Relaxed structures from a DFT study of these cases:
- the reaction Si-H* + EtOH → Si-OEt* + H2 (EtOH = ethanol) on Si(100)-(2×1), with one H on each dimer atom
- the reaction EtOH → OEt* + H* (by O-H scission, opening one of the surface's Si-Si bonds; EtOH = ethanol) on Si(100)-(2×1), with one H on each dimer atom
- ethanol adsorbed on Si(100)-(2×1), with one H on each dimer atom

They can include metastable forms and reference structures, such as a clean host or a free molecule. Learned potentials proposed many of the starting structures, and made any amorphous part.

A slab (C2H30OSi56), relaxed in r2SCAN+rVV10 with the first 32 atoms held:
89
Lattice="10.8715 0 0 0 10.8715 0 0 0 30" pbc="T T F"
H 0.806 0.806 6.006
H 6.239 0.804 6
H 1.912 1.912 6.006
H 7.35 1.914 6
H 3.524 3.524 6.006
H 8.957 3.522 6
H 4.63 4.63 6.006
H 10.068 4.632 6
H 0.804 6.239 6
H 6.242 6.242 6.006
H 7.348 7.348 6.006
H 1.914 7.35 6
H 3.522 8.957 6
H 8.959 8.959 6.006
H 4.632 10.068 6
H 10.066 10.066 6.006
Si 0 0 6.928
Si 5.436 0 6.928
Si 2.718 2.718 6.928
Si 8.154 2.718 6.928
Si 0 5.436 6.928
Si 5.436 5.436 6.928
Si 2.718 8.154 6.928
Si 8.154 8.154 6.928
Si 4.077 1.359 8.287
Si 9.513 1.359 8.287
Si 1.359 4.077 8.287
Si 6.795 4.077 8.287
Si 4.077 6.795 8.287
Si 9.513 6.795 8.287
Si 1.359 9.513 8.287
Si 6.795 9.513 8.287
Si 8.132 0.023 9.644
Si 5.459 2.696 9.643
Si 10.849 2.74 9.643
Si 8.177 5.413 9.643
Si 2.694 5.462 9.644
Si 0.025 8.131 9.644
Si 5.411 8.177 9.643
Si 2.741 10.847 9.644
Si 1.357 1.356 10.917
Si 4.079 4.081 10.916
Si 6.793 6.794 10.916
Si 9.517 9.515 10.919
Si 6.794 1.359 11.081
Si 9.515 4.079 11.082
Si 1.363 6.8 11.087
Si 4.07 9.505 11.086
Si 2.717 2.72 12.224
Si 5.432 5.442 12.237
Si 8.155 8.153 12.226
Si 0.01 10.864 12.242
Si 8.156 2.718 12.479
Si 0.003 5.44 12.482
Si 2.715 8.154 12.504
Si 5.431 10.868 12.475
Si 9.589 1.284 13.718
Si 3.998 1.434 13.711
Si 1.439 4.003 13.718
Si 6.72 4.15 13.717
Si 4.147 6.713 13.745
Si 9.438 6.876 13.72
Si 6.87 9.438 13.713
Si 1.283 9.586 13.754
Si 2.207 0.524 14.942
Si 0.502 2.221 14.936
Si 4.934 3.213 14.931
Si 3.233 4.91 14.947
Si 7.657 5.935 14.937
Si 5.958 7.639 14.93
Si 10.35 8.668 14.95
Si 8.652 10.37 14.935
H 2.603 0.194 16.343
H 0.127 2.6 16.331
H 5.313 2.827 16.324
H 8.031 5.565 16.335
H 5.607 8.029 16.335
O 2.671 8.127 16.326
H 8.266 10.749 16.328
H 2.858 5.231 16.353
H 10.67 8.288 16.355
H 3.503 8.611 16.367
H 1.464 7.082 17.551
C 2.355 7.704 17.654
H 3.156 7.066 18.046
H 1.282 9.493 18.196
C 2.092 8.872 18.581
H 2.983 9.497 18.683
H 1.817 8.515 19.576

A slab (C2H30OSi56), relaxed in r2SCAN+rVV10 with the first 32 atoms held:
89
Lattice="10.8715 0 0 0 10.8715 0 0 0 30" pbc="T T F"
H 0.806 0.806 6.006
H 6.239 0.804 6
H 1.912 1.912 6.006
H 7.35 1.914 6
H 3.524 3.524 6.006
H 8.957 3.522 6
H 4.63 4.63 6.006
H 10.068 4.632 6
H 0.804 6.239 6
H 6.242 6.242 6.006
H 7.348 7.348 6.006
H 1.914 7.35 6
H 3.522 8.957 6
H 8.959 8.959 6.006
H 4.632 10.068 6
H 10.066 10.066 6.006
Si 0 0 6.928
Si 5.436 0 6.928
Si 2.718 2.718 6.928
Si 8.154 2.718 6.928
Si 0 5.436 6.928
Si 5.436 5.436 6.928
Si 2.718 8.154 6.928
Si 8.154 8.154 6.928
Si 4.077 1.359 8.287
Si 9.513 1.359 8.287
Si 1.359 4.077 8.287
Si 6.795 4.077 8.287
Si 4.077 6.795 8.287
Si 9.513 6.795 8.287
Si 1.359 9.513 8.287
Si 6.795 9.513 8.287
Si 8.133 0.022 9.644
Si 5.459 2.694 9.642
Si 10.85 2.739 9.644
Si 8.178 5.413 9.642
Si 2.694 5.462 9.644
Si 0.024 8.132 9.644
Si 5.409 8.178 9.644
Si 2.74 10.849 9.644
Si 1.356 1.354 10.922
Si 4.077 4.078 10.913
Si 6.794 6.796 10.913
Si 9.518 9.516 10.921
Si 6.794 1.357 11.082
Si 9.515 4.078 11.081
Si 1.363 6.802 11.086
Si 4.069 9.51 11.086
Si 2.717 2.72 12.228
Si 5.44 5.432 12.228
Si 8.152 8.156 12.226
Si 0.013 10.859 12.249
Si 8.158 2.715 12.478
Si 0.001 5.443 12.48
Si 2.713 8.159 12.502
Si 5.43 10.869 12.479
Si 9.59 1.282 13.72
Si 3.996 1.433 13.717
Si 1.431 4.002 13.718
Si 6.726 4.149 13.717
Si 4.162 6.718 13.72
Si 9.437 6.878 13.717
Si 6.867 9.437 13.717
Si 1.285 9.583 13.769
Si 0.504 2.216 14.939
Si 4.941 3.213 14.932
Si 3.239 4.911 14.922
Si 7.656 5.938 14.932
Si 5.957 7.639 14.937
Si 8.65 10.369 14.935
Si 2.212 0.521 14.953
Si 10.344 8.663 14.955
H 0.125 2.603 16.332
H 5.309 2.842 16.331
H 2.875 5.278 16.331
H 8.034 5.561 16.327
H 5.598 8.004 16.339
H 8.263 10.75 16.327
H 2.607 0.209 16.356
H 3.049 7.34 16.384
O 2.605 8.196 16.384
H 10.644 8.273 16.361
C 2.27 8.509 17.737
H 1.629 9.391 17.68
H 4.077 9.606 18.141
H 1.672 7.7 18.174
H 4.138 7.912 18.643
C 3.496 8.793 18.579
H 3.208 9.076 19.593

A slab (C2H30OSi56), relaxed in r2SCAN+rVV10 with the first 32 atoms held:
89
Lattice="10.8715 0 0 0 10.8715 0 0 0 30" pbc="T T F"
H 0.806 0.806 6.006
H 6.239 0.804 6
H 1.912 1.912 6.006
H 7.35 1.914 6
H 3.524 3.524 6.006
H 8.957 3.522 6
H 4.63 4.63 6.006
H 10.068 4.632 6
H 0.804 6.239 6
H 6.242 6.242 6.006
H 7.348 7.348 6.006
H 1.914 7.35 6
H 3.522 8.957 6
H 8.959 8.959 6.006
H 4.632 10.068 6
H 10.066 10.066 6.006
Si 0 0 6.928
Si 5.436 0 6.928
Si 2.718 2.718 6.928
Si 8.154 2.718 6.928
Si 0 5.436 6.928
Si 5.436 5.436 6.928
Si 2.718 8.154 6.928
Si 8.154 8.154 6.928
Si 4.077 1.359 8.287
Si 9.513 1.359 8.287
Si 1.359 4.077 8.287
Si 6.795 4.077 8.287
Si 4.077 6.795 8.287
Si 9.513 6.795 8.287
Si 1.359 9.513 8.287
Si 6.795 9.513 8.287
Si 8.132 0.023 9.643
Si 5.459 2.696 9.644
Si 10.848 2.741 9.643
Si 8.176 5.413 9.644
Si 2.695 5.461 9.644
Si 0.026 8.13 9.644
Si 5.412 8.176 9.644
Si 2.741 10.847 9.644
Si 1.359 1.357 10.916
Si 4.079 4.083 10.918
Si 6.792 6.794 10.918
Si 9.515 9.513 10.917
Si 6.795 1.358 11.081
Si 9.515 4.079 11.083
Si 1.363 6.797 11.087
Si 4.072 9.507 11.086
Si 2.717 2.721 12.224
Si 5.43 5.444 12.242
Si 8.155 8.153 12.228
Si 0.004 10.87 12.236
Si 8.154 2.72 12.48
Si 0.004 5.438 12.484
Si 2.72 8.15 12.5
Si 5.435 10.866 12.477
Si 9.586 1.283 13.72
Si 4.005 1.438 13.708
Si 1.443 4.004 13.721
Si 6.719 4.152 13.72
Si 9.438 6.873 13.721
Si 6.869 9.432 13.718
Si 1.277 9.584 13.738
Si 4.152 6.716 13.754
Si 2.205 0.529 14.923
Si 0.499 2.223 14.936
Si 4.932 3.218 14.936
Si 7.654 5.938 14.938
Si 10.351 8.664 14.949
Si 8.652 10.367 14.936
Si 3.229 4.917 14.957
Si 5.957 7.643 14.951
H 3.09 8.942 16.132
H 2.604 0.174 16.323
H 0.133 2.59 16.337
H 5.312 2.825 16.326
H 8.032 5.558 16.333
H 8.27 10.746 16.33
H 2.851 5.247 16.357
H 5.618 8.033 16.351
H 10.684 8.287 16.351
O 2.741 8.13 16.514
C 2.304 8.438 17.841
H 1.495 9.179 17.807
H 1.013 6.723 17.899
H 3.132 8.871 18.416
H 2.634 6.433 18.545
C 1.824 7.161 18.483
H 1.456 7.359 19.491

A slab (C2H30OSi56), relaxed in r2SCAN+rVV10 with the first 32 atoms held:
89
Lattice="10.8715 0 0 0 10.8715 0 0 0 30" pbc="T T F"
H 0.806 0.806 6.006
H 6.239 0.804 6
H 1.912 1.912 6.006
H 7.35 1.914 6
H 3.524 3.524 6.006
H 8.957 3.522 6
H 4.63 4.63 6.006
H 10.068 4.632 6
H 0.804 6.239 6
H 6.242 6.242 6.006
H 7.348 7.348 6.006
H 1.914 7.35 6
H 3.522 8.957 6
H 8.959 8.959 6.006
H 4.632 10.068 6
H 10.066 10.066 6.006
Si 0 0 6.928
Si 5.436 0 6.928
Si 2.718 2.718 6.928
Si 8.154 2.718 6.928
Si 0 5.436 6.928
Si 5.436 5.436 6.928
Si 2.718 8.154 6.928
Si 8.154 8.154 6.928
Si 4.077 1.359 8.287
Si 9.513 1.359 8.287
Si 1.359 4.077 8.287
Si 6.795 4.077 8.287
Si 4.077 6.795 8.287
Si 9.513 6.795 8.287
Si 1.359 9.513 8.287
Si 6.795 9.513 8.287
Si 8.131 0.023 9.643
Si 5.459 2.695 9.643
Si 10.848 2.744 9.644
Si 8.178 5.413 9.644
Si 2.693 5.459 9.644
Si 0.023 8.129 9.644
Si 5.414 8.176 9.644
Si 2.741 10.85 9.643
Si 1.361 1.364 10.916
Si 4.075 4.076 10.917
Si 6.799 6.797 10.919
Si 9.511 9.509 10.917
Si 6.797 1.361 11.083
Si 9.517 4.082 11.088
Si 1.352 6.788 11.086
Si 4.077 9.512 11.081
Si -0.001 0.002 12.223
Si 2.714 2.724 12.239
Si 5.437 5.436 12.227
Si 8.163 8.147 12.242
Si 5.437 0 12.479
Si 8.157 2.722 12.482
Si 10.869 5.436 12.504
Si 2.714 8.15 12.476
Si 9.593 1.285 13.718
Si 4.002 1.432 13.719
Si 1.429 3.995 13.747
Si 6.721 4.159 13.722
Si 4.152 6.72 13.715
Si 6.87 9.437 13.719
Si 1.28 9.589 13.71
Si 9.436 6.868 13.754
Si 2.215 0.495 14.932
Si 0.514 2.194 14.948
Si 4.94 3.217 14.937
Si 3.241 4.92 14.933
Si 5.935 7.651 14.937
Si 10.36 8.68 14.94
Si 8.655 10.376 14.935
Si 7.634 5.948 14.953
H 2.593 0.108 16.325
H 5.315 2.846 16.335
H 2.891 5.309 16.338
O 10.825 5.415 16.314
H 0.758 5.946 16.319
H 5.548 8.031 16.329
H 10.757 8.349 16.341
H 8.282 10.755 16.331
H 0.137 2.515 16.353
H 7.957 5.568 16.358
H 9.7 4.356 17.604
C 10.579 5 17.66
H 0.542 4.386 18.022
H 9.486 6.768 18.234
C 10.331 6.173 18.584
H 0.337 6.823 18.633
H 10.117 5.824 19.597

A slab (C2H30OSi56), relaxed in r2SCAN+rVV10 with the first 32 atoms held:
89
Lattice="10.8715 0 0 0 10.8715 0 0 0 30" pbc="T T F"
H 0.806 0.806 6.006
H 6.239 0.804 6
H 1.912 1.912 6.006
H 7.35 1.914 6
H 3.524 3.524 6.006
H 8.957 3.522 6
H 4.63 4.63 6.006
H 10.068 4.632 6
H 0.804 6.239 6
H 6.242 6.242 6.006
H 7.348 7.348 6.006
H 1.914 7.35 6
H 3.522 8.957 6
H 8.959 8.959 6.006
H 4.632 10.068 6
H 10.066 10.066 6.006
Si 0 0 6.928
Si 5.436 0 6.928
Si 2.718 2.718 6.928
Si 8.154 2.718 6.928
Si 0 5.436 6.928
Si 5.436 5.436 6.928
Si 2.718 8.154 6.928
Si 8.154 8.154 6.928
Si 4.077 1.359 8.287
Si 9.513 1.359 8.287
Si 1.359 4.077 8.287
Si 6.795 4.077 8.287
Si 4.077 6.795 8.287
Si 9.513 6.795 8.287
Si 1.359 9.513 8.287
Si 6.795 9.513 8.287
Si 8.132 0.023 9.644
Si 5.462 2.694 9.644
Si 10.849 2.74 9.644
Si 8.178 5.41 9.643
Si 2.694 5.459 9.642
Si 0.022 8.133 9.645
Si 5.413 8.178 9.642
Si 2.739 10.85 9.644
Si 1.354 1.357 10.922
Si 4.077 4.076 10.914
Si 6.796 6.794 10.913
Si 9.516 9.518 10.923
Si 6.802 1.362 11.086
Si 9.51 4.07 11.086
Si 1.357 6.794 11.082
Si 4.077 9.515 11.081
Si 10.86 0.013 12.25
Si 2.719 2.717 12.228
Si 5.433 5.44 12.228
Si 8.156 8.151 12.228
Si 5.441 0.003 12.479
Si 8.159 2.713 12.501
Si -0.001 5.428 12.481
Si 2.714 8.158 12.478
Si 4.005 1.434 13.717
Si 1.435 3.995 13.72
Si 6.711 4.154 13.719
Si 4.147 6.724 13.715
Si 9.441 6.868 13.72
Si 6.876 9.438 13.716
Si 1.283 9.59 13.721
Si 9.586 1.29 13.769
Si 2.222 0.504 14.938
Si 4.916 3.232 14.934
Si 3.219 4.935 14.931
Si 7.632 5.96 14.925
Si 5.932 7.66 14.933
Si 10.368 8.655 14.939
Si 0.526 2.209 14.959
Si 8.661 10.35 14.953
H 2.609 0.123 16.33
H 5.273 2.867 16.336
H 2.852 5.316 16.328
H 7.993 5.591 16.333
H 5.563 8.034 16.332
H 10.746 8.269 16.332
H 0.221 2.597 16.364
O 8.245 2.664 16.382
H 7.777 3.507 16.375
H 8.266 10.661 16.356
H 9.205 1.473 17.692
C 8.556 2.35 17.739
H 6.749 1.238 18.107
H 9.138 3.163 18.191
C 7.318 2.053 18.558
H 6.668 2.93 18.617
H 7.59 1.766 19.576

A slab (C2H30OSi56), relaxed in r2SCAN+rVV10 with the first 32 atoms held:
89
Lattice="10.8715 0 0 0 10.8715 0 0 0 30" pbc="T T F"
H 0.806 0.806 6.006
H 6.239 0.804 6
H 1.912 1.912 6.006
H 7.35 1.914 6
H 3.524 3.524 6.006
H 8.957 3.522 6
H 4.63 4.63 6.006
H 10.068 4.632 6
H 0.804 6.239 6
H 6.242 6.242 6.006
H 7.348 7.348 6.006
H 1.914 7.35 6
H 3.522 8.957 6
H 8.959 8.959 6.006
H 4.632 10.068 6
H 10.066 10.066 6.006
Si 0 0 6.928
Si 5.436 0 6.928
Si 2.718 2.718 6.928
Si 8.154 2.718 6.928
Si 0 5.436 6.928
Si 5.436 5.436 6.928
Si 2.718 8.154 6.928
Si 8.154 8.154 6.928
Si 4.077 1.359 8.287
Si 9.513 1.359 8.287
Si 1.359 4.077 8.287
Si 6.795 4.077 8.287
Si 4.077 6.795 8.287
Si 9.513 6.795 8.287
Si 1.359 9.513 8.287
Si 6.795 9.513 8.287
Si 8.13 0.024 9.642
Si 5.458 2.697 9.644
Si 10.848 2.742 9.643
Si 8.175 5.414 9.645
Si 2.696 5.459 9.644
Si 0.027 8.13 9.644
Si 5.413 8.176 9.644
Si 2.742 10.846 9.644
Si 1.36 1.359 10.914
Si 4.08 4.083 10.921
Si 6.79 6.792 10.921
Si 9.513 9.512 10.913
Si 6.794 1.359 11.082
Si 9.513 4.079 11.083
Si 1.364 6.796 11.087
Si 4.074 9.507 11.086
Si 10.866 0.006 12.228
Si 2.719 2.718 12.227
Si 5.425 5.447 12.248
Si 8.157 8.152 12.228
Si 8.15 2.722 12.48
Si 0.005 5.437 12.482
Si 2.723 8.149 12.499
Si 5.437 10.866 12.48
Si 9.582 1.286 13.72
Si 4.007 1.436 13.715
Si 1.442 4.002 13.719
Si 6.717 4.155 13.723
Si 9.44 6.871 13.721
Si 6.872 9.431 13.718
Si 1.272 9.59 13.716
Si 4.149 6.721 13.766
Si 2.202 0.525 14.92
Si 0.497 2.222 14.934
Si 4.929 3.221 14.942
Si 7.655 5.94 14.94
Si 10.354 8.666 14.944
Si 8.654 10.368 14.936
Si 3.222 4.917 14.961
Si 5.958 7.646 14.954
H 2.452 8.904 16.188
H 2.574 0.154 16.323
H 0.132 2.589 16.334
H 5.311 2.83 16.332
H 8.039 5.561 16.332
H 10.724 8.299 16.342
H 8.273 10.746 16.33
H 2.827 5.239 16.359
H 5.65 8.043 16.356
O 2.781 8.094 16.594
H 4.097 9.115 17.84
C 3.242 8.429 17.905
H 4.431 6.643 18.046
H 2.446 8.937 18.463
C 3.643 7.153 18.603
H 2.791 6.477 18.685
H 4.014 7.369 19.606

A slab (C2H30OSi56), relaxed in r2SCAN+rVV10 with the first 32 atoms held:
89
Lattice="10.8715 0 0 0 10.8715 0 0 0 30" pbc="T T F"
H 0.806 0.806 6.005
H 6.239 0.804 6
H 1.912 1.912 6.005
H 7.35 1.914 6
H 3.524 3.524 6.005
H 8.957 3.522 6
H 4.63 4.63 6.005
H 10.068 4.632 6
H 0.804 6.239 6
H 6.242 6.242 6.005
H 7.348 7.348 6.005
H 1.914 7.35 6
H 3.522 8.957 6
H 8.959 8.959 6.005
H 4.632 10.068 6
H 10.066 10.066 6.005
Si 0 0 6.928
Si 5.436 0 6.928
Si 2.718 2.718 6.928
Si 8.154 2.718 6.928
Si 0 5.436 6.928
Si 5.436 5.436 6.928
Si 2.718 8.154 6.928
Si 8.154 8.154 6.928
Si 4.077 1.359 8.287
Si 9.513 1.359 8.287
Si 1.359 4.077 8.287
Si 6.795 4.077 8.287
Si 4.077 6.795 8.287
Si 9.513 6.795 8.287
Si 1.359 9.513 8.287
Si 6.795 9.513 8.287
Si 8.131 0.022 9.642
Si 5.461 2.692 9.646
Si 10.869 2.733 9.642
Si 8.157 5.421 9.643
Si 2.693 5.46 9.645
Si 0.024 8.13 9.642
Si 5.419 8.161 9.645
Si 2.734 10.868 9.645
Si 4.076 4.075 10.917
Si 9.511 9.511 10.915
Si 1.386 1.387 10.963
Si 9.516 4.078 11.034
Si 6.766 6.769 10.963
Si 4.079 9.518 11.044
Si 6.797 1.354 11.084
Si 1.358 6.797 11.085
Si 0.004 0.002 12.229
Si 8.148 8.149 12.233
Si 2.759 2.759 12.303
Si 5.392 5.393 12.3
Si 8.192 2.723 12.442
Si 10.84 5.425 12.45
Si 2.733 8.181 12.451
Si 5.427 10.849 12.462
Si 9.592 1.281 13.716
Si 4.032 1.409 13.748
Si 1.391 4.03 13.732
Si 6.776 4.128 13.717
Si 4.123 6.755 13.738
Si 9.434 6.867 13.718
Si 6.867 9.432 13.721
Si 1.286 9.588 13.711
Si 2.209 0.498 14.943
Si 0.503 2.209 14.945
Si 10.365 8.662 14.926
Si 8.664 10.36 14.929
Si 5.602 2.602 15.047
Si 7.653 5.94 14.951
Si 5.944 7.645 14.951
Si 2.576 5.571 15.051
H 6.562 1.54 15.493
H 1.566 6.577 15.497
H 2.558 0.1 16.34
H 0.124 2.57 16.345
H 3.163 4.979 16.276
H 8.038 5.57 16.345
H 5.582 8.027 16.349
H 10.729 8.301 16.327
H 8.306 10.723 16.332
O 5.049 3.389 16.384
H 3.253 2.689 17.123
C 4.311 2.727 17.414
H 4.661 1.692 17.521
H 4.138 4.516 18.587
C 4.484 3.489 18.706
H 5.534 3.51 18.998
H 3.908 3.017 19.504

A slab (C2H28OSi56), relaxed in r2SCAN+rVV10 with the first 32 atoms held:
87
Lattice="10.8715 0 0 0 10.8715 0 0 0 30" pbc="T T F"
H 0.806 0.806 6.005
H 6.239 0.804 6
H 1.912 1.912 6.005
H 7.35 1.914 6
H 3.524 3.524 6.005
H 8.957 3.522 6
H 4.63 4.63 6.005
H 10.068 4.632 6
H 0.804 6.239 6
H 6.242 6.242 6.005
H 7.348 7.348 6.005
H 1.914 7.35 6
H 3.522 8.957 6
H 8.959 8.959 6.005
H 4.632 10.068 6
H 10.066 10.066 6.005
Si 0 0 6.928
Si 5.436 0 6.928
Si 2.718 2.718 6.928
Si 8.154 2.718 6.928
Si 0 5.436 6.928
Si 5.436 5.436 6.928
Si 2.718 8.154 6.928
Si 8.154 8.154 6.928
Si 4.077 1.359 8.287
Si 9.513 1.359 8.287
Si 1.359 4.077 8.287
Si 6.795 4.077 8.287
Si 4.077 6.795 8.287
Si 9.513 6.795 8.287
Si 1.359 9.513 8.287
Si 6.795 9.513 8.287
Si 8.131 0.023 9.644
Si 5.459 2.695 9.644
Si 10.848 2.74 9.644
Si 8.176 5.414 9.642
Si 2.695 5.458 9.644
Si 0.024 8.13 9.643
Si 5.413 8.177 9.644
Si 2.739 10.85 9.642
Si 1.356 1.357 10.92
Si 4.077 4.076 10.918
Si 6.797 6.797 10.919
Si 9.514 9.511 10.917
Si 6.794 1.36 11.084
Si 9.509 4.076 11.08
Si 1.36 6.794 11.084
Si 4.078 9.516 11.08
Si 2.717 2.716 12.233
Si 5.437 5.436 12.233
Si 8.159 8.154 12.237
Si 10.87 10.867 12.238
Si 5.436 0 12.484
Si 8.154 2.717 12.485
Si 10.87 5.43 12.479
Si 2.723 8.155 12.479
Si 9.582 1.279 13.728
Si 4 1.435 13.729
Si 1.43 3.997 13.722
Si 6.718 4.153 13.729
Si 4.157 6.723 13.722
Si 9.441 6.863 13.724
Si 6.875 9.442 13.726
Si 1.29 9.584 13.724
Si 2.209 0.505 14.946
Si 0.504 2.207 14.944
Si 4.913 3.24 14.94
Si 3.214 4.94 14.934
Si 7.648 5.944 14.946
Si 5.947 7.65 14.943
Si 10.39 8.635 14.946
Si 8.691 10.332 14.954
H 2.589 0.129 16.341
H 7.584 1.753 16.331
H 0.129 2.588 16.338
H 5.265 2.887 16.348
H 2.84 5.314 16.331
H 8.024 5.565 16.341
H 5.567 8.026 16.337
H 10.762 8.262 16.343
H 6.359 0.473 16.351
O 8.32 10.696 16.523
C 7.31 0.796 16.801
C 7.169 0.955 18.294
H 6.394 1.689 18.523
H 8.109 1.293 18.73
H 6.895 0.004 18.752
